Relaxed structures: P42/mnm IrO2(110) on P42/mnm TiO2(100)

4 cells of IrO2(110) on 6 of TiO2(100), with [1-1-2] along [001]; the film is strained by +2.7% and −0.7% in the plane and −0.2% along its normal. The learned potential PET-MAD placed the film on the substrate, for up to three pairs of terminations. DFT then relaxed up to 6 Å on each side of the interface, with the rest of the substrate held and the rest of the film rigid, and the same atoms of each slab alone.

The interface (32 Ir, 160 O and 48 Ti atoms), relaxed in r2SCAN+rVV10:
240
Lattice="8.8722 0 0 0 9.175 0 0 0 44.8" pbc="T T F"
O 2.956 1.715 7.032
O 5.913 1.715 7.032
O 8.87 1.715 7.032
O 2.956 6.302 7.032
O 5.913 6.302 7.032
O 8.87 6.302 7.032
Ti 1.475 2.211 8.007
Ti 4.433 2.211 8.007
Ti 7.39 2.211 8.007
Ti 1.475 6.798 8.007
Ti 4.433 6.798 8.007
Ti 7.39 6.798 8.007
O 0.003 3.413 8.789
O 2.96 3.413 8.789
O 5.918 3.413 8.789
O 0.003 8 8.789
O 2.96 8 8.789
O 5.918 8 8.789
O 1.48 1.005 9.375
O 4.437 1.005 9.375
O 7.394 1.005 9.375
O 1.48 5.592 9.375
O 4.437 5.592 9.375
O 7.394 5.592 9.375
Ti 2.948 4.555 10.249
Ti 5.905 4.555 10.249
Ti 8.863 4.555 10.249
Ti 2.948 9.142 10.249
Ti 5.905 9.142 10.249
Ti 8.863 9.142 10.249
O 1.478 3.74 11.144
O 4.436 3.74 11.144
O 7.393 3.74 11.144
O 1.478 8.327 11.144
O 4.436 8.327 11.144
O 7.393 8.327 11.144
O 0.001 1.45 11.657
O 2.958 1.45 11.657
O 5.915 1.45 11.657
O 0.001 6.037 11.657
O 2.958 6.037 11.657
O 5.915 6.037 11.657
Ti 1.479 2.294 12.562
Ti 4.436 2.294 12.562
Ti 7.394 2.294 12.562
Ti 1.479 6.881 12.562
Ti 4.436 6.881 12.562
Ti 7.394 6.881 12.562
O 0 3.192 13.46
O 2.957 3.192 13.46
O 5.915 3.192 13.46
O 0 7.779 13.46
O 2.957 7.779 13.46
O 5.915 7.779 13.46
O 1.479 0.898 13.958
O 4.436 0.898 13.958
O 7.394 0.898 13.958
O 1.479 5.485 13.958
O 4.436 5.485 13.958
O 7.394 5.485 13.958
Ti 0 0 14.856
Ti 2.957 0 14.856
Ti 5.915 0 14.856
Ti 0 4.588 14.856
Ti 2.957 4.588 14.856
Ti 5.915 4.588 14.856
O 1.479 3.689 15.754
O 4.436 3.689 15.754
O 7.394 3.689 15.754
O 1.479 8.277 15.754
O 4.436 8.277 15.754
O 7.394 8.277 15.754
O 0 1.396 16.252
O 2.957 1.396 16.252
O 5.915 1.396 16.252
O 0 5.983 16.252
O 2.957 5.983 16.252
O 5.915 5.983 16.252
Ti 1.479 2.294 17.15
Ti 4.436 2.294 17.15
Ti 7.394 2.294 17.15
Ti 1.479 6.881 17.15
Ti 4.436 6.881 17.15
Ti 7.394 6.881 17.15
O 0 3.192 18.048
O 2.957 3.192 18.048
O 5.915 3.192 18.048
O 0 7.779 18.048
O 2.957 7.779 18.048
O 5.915 7.779 18.048
O 1.479 0.898 18.545
O 4.436 0.898 18.545
O 7.394 0.898 18.545
O 1.479 5.485 18.545
O 4.436 5.485 18.545
O 7.394 5.485 18.545
Ti 0 0 19.443
Ti 2.957 0 19.443
Ti 5.915 0 19.443
Ti 0 4.588 19.443
Ti 2.957 4.588 19.443
Ti 5.915 4.588 19.443
O 1.469 3.686 20.29
O 4.423 8.28 20.349
O 7.407 8.28 20.312
O 4.458 3.707 20.353
O 7.378 3.707 20.355
O 1.485 8.309 20.373
O 3.043 1.413 20.781
O 8.8 1.424 20.805
O 5.897 1.382 20.9
O 0.024 5.99 20.855
O 2.946 6.007 20.865
O 5.91 5.973 20.883
Ti 1.492 2.134 21.618
Ti 7.346 2.364 21.724
Ti 1.504 6.846 21.721
Ti 4.471 2.322 21.78
Ti 7.403 6.824 21.849
Ti 4.532 6.976 21.766
O 2.916 3.231 22.478
O 6.019 7.852 22.519
O 8.843 3.19 22.608
O 5.908 3.191 22.716
O 0.016 7.806 22.703
O 2.922 7.795 22.746
O 1.588 0.795 22.84
O 4.334 5.549 23.105
O 7.467 1.053 23.237
O 7.375 5.436 23.224
O 1.351 5.559 23.222
O 4.353 1.122 23.364
Ti 0.034 0.109 23.874
Ti 2.778 4.423 23.852
Ti 8.87 4.383 24.01
Ti 5.671 4.794 24.074
Ti 3.096 9.114 24.079
Ti 5.996 0.212 24.31
O 4.762 8.206 24.485
O 1.458 3.51 24.63
O 1.387 0.737 25.116
O 4.1 3.892 25.064
O 7.685 8.546 25.107
O 5.852 5.983 25.302
O 7.884 3.85 25.684
O 5.727 1.324 25.831
O 1.272 6.033 25.936
O 3.24 8.456 26.023
O 8.163 1.15 27.05
Ir 1.267 1.381 27.062
O 3.246 1.744 27.065
Ir 6.823 2.584 27.053
O 1.519 3.43 27.06
Ir 3.533 3.758 27.074
Ir 0.171 4.885 27.092
O 3.736 5.774 27.131
Ir 7.865 8.336 27.122
Ir 4.544 0.298 27.151
O 5.492 4.033 27.196
Ir 5.711 6.042 27.191
O 7.68 6.326 27.185
Ir 2.314 7.166 27.166
O 5.891 8.036 27.163
O 0.952 8.564 27.236
O 5.733 1.44 28.29
O 7.904 3.724 28.27
O 1.276 5.964 28.342
O 3.439 8.344 28.359
O 1.211 1.501 29.042
O 3.423 3.752 29.048
O 5.658 6.05 29.117
O 7.896 8.316 29.078
O 5.915 3.454 30.249
Ir 7.887 3.738 30.244
Ir 0.129 0.307 30.255
O 3.7 1.168 30.25
Ir 5.68 1.456 30.252
O 7.648 1.74 30.26
Ir 2.339 2.599 30.252
O 0.985 4.027 30.272
Ir 4.558 4.887 30.269
O 8.132 5.742 30.26
Ir 1.234 6.027 30.274
O 3.207 6.327 30.286
Ir 6.779 7.185 30.279
O 1.481 8.039 30.27
Ir 3.454 8.335 30.279
O 5.428 8.625 30.275
O 1.236 1.447 31.46
O 3.454 3.741 31.46
O 5.673 6.035 31.46
O 7.891 8.329 31.46
O 5.67 1.452 32.211
O 7.888 3.745 32.211
O 1.234 6.039 32.211
O 3.452 8.333 32.211
Ir 4.562 0.303 33.422
O 8.134 1.166 33.426
Ir 1.236 1.45 33.425
O 3.208 1.733 33.431
Ir 6.78 2.597 33.422
O 1.479 3.46 33.426
Ir 3.454 3.744 33.425
O 5.426 4.027 33.431
Ir 0.126 4.891 33.422
O 3.697 5.754 33.426
Ir 5.672 6.038 33.425
O 7.644 6.321 33.431
Ir 2.344 7.184 33.422
O 5.915 8.047 33.426
Ir 7.89 8.332 33.425
O 0.99 8.615 33.431
O 5.675 1.448 34.611
O 7.893 3.741 34.611
O 1.238 6.035 34.611
O 3.457 8.329 34.611
O 1.231 1.457 35.367
O 3.449 3.751 35.367
O 5.667 6.045 35.367
O 7.885 8.339 35.367
Ir 5.66 1.462 36.525
Ir 7.878 3.756 36.525
Ir 1.224 6.049 36.525
Ir 3.442 8.343 36.525
Ir 0.117 0.317 36.612
O 7.627 1.756 36.646
Ir 2.335 2.61 36.612
O 0.973 4.049 36.646
Ir 4.553 4.904 36.612
O 3.191 6.343 36.646
Ir 6.771 7.198 36.612
O 5.409 8.637 36.646
O 3.693 1.169 36.658
O 5.911 3.463 36.658
O 8.129 5.756 36.658
O 1.474 8.05 36.658
O 1.215 1.473 37.749
O 3.433 3.767 37.749
O 5.651 6.061 37.749
O 7.869 8.355 37.749

The strained slab of P42/mnm IrO2(110) alone (32 Ir and 64 O atoms), relaxed in r2SCAN+rVV10:
96
Lattice="8.8722 0 0 0 9.175 0 0 0 25.6" pbc="T T F"
O 5.675 1.448 6.885
O 7.893 3.741 6.885
O 1.239 6.035 6.886
O 3.457 8.329 6.885
Ir 4.567 0.299 8.043
O 8.142 1.158 8.033
O 3.211 1.733 8.034
Ir 6.786 2.593 8.042
O 1.488 3.452 8.033
O 5.429 4.027 8.034
Ir 0.131 4.886 8.043
O 3.705 5.746 8.033
O 7.647 6.321 8.034
Ir 2.349 7.18 8.042
O 5.924 8.04 8.033
O 0.993 8.614 8.034
Ir 1.24 1.446 8.124
Ir 3.458 3.739 8.124
Ir 5.676 6.033 8.124
Ir 7.894 8.327 8.124
O 5.677 1.445 9.264
O 7.895 3.739 9.264
O 1.241 6.033 9.264
O 3.459 8.326 9.264
O 1.239 1.446 10.032
O 3.457 3.74 10.032
O 5.676 6.033 10.032
O 7.894 8.327 10.032
Ir 0.132 0.297 11.224
O 3.704 1.155 11.211
Ir 5.677 1.445 11.212
O 7.65 1.734 11.213
Ir 2.35 2.591 11.224
O 5.923 3.448 11.211
Ir 7.895 3.738 11.212
O 0.996 4.028 11.213
Ir 4.568 4.885 11.224
O 8.141 5.742 11.212
Ir 1.241 6.032 11.212
O 3.214 6.322 11.213
Ir 6.786 7.178 11.224
O 1.487 8.036 11.211
Ir 3.459 8.326 11.212
O 5.432 8.616 11.213
O 1.243 1.442 12.424
O 3.461 3.736 12.424
O 5.679 6.03 12.424
O 7.897 8.323 12.424
O 5.676 1.446 13.175
O 7.894 3.74 13.175
O 1.24 6.034 13.175
O 3.458 8.328 13.175
Ir 4.568 0.298 14.386
O 8.14 1.161 14.391
Ir 1.242 1.445 14.389
O 3.215 1.728 14.396
Ir 6.786 2.592 14.386
O 1.486 3.455 14.391
Ir 3.46 3.739 14.389
O 5.433 4.022 14.396
Ir 0.132 4.886 14.386
O 3.704 5.749 14.391
Ir 5.678 6.033 14.389
O 7.651 6.316 14.396
Ir 2.35 7.179 14.386
O 5.922 8.042 14.391
Ir 7.896 8.326 14.389
O 0.996 8.61 14.396
O 5.681 1.442 15.576
O 7.899 3.736 15.576
O 1.245 6.03 15.576
O 3.463 8.324 15.576
O 1.237 1.452 16.332
O 3.455 3.746 16.332
O 5.673 6.04 16.332
O 7.891 8.334 16.332
Ir 5.666 1.457 17.489
Ir 7.885 3.751 17.489
Ir 1.23 6.044 17.489
Ir 3.448 8.338 17.489
Ir 0.123 0.312 17.576
O 3.699 1.164 17.622
O 7.633 1.751 17.61
Ir 2.341 2.605 17.576
O 5.917 3.458 17.622
O 0.979 4.044 17.61
Ir 4.559 4.899 17.576
O 8.135 5.751 17.622
O 3.197 6.338 17.61
Ir 6.777 7.193 17.576
O 1.481 8.045 17.622
O 5.415 8.632 17.61
O 1.221 1.468 18.713
O 3.439 3.762 18.713
O 5.657 6.056 18.713
O 7.875 8.35 18.713
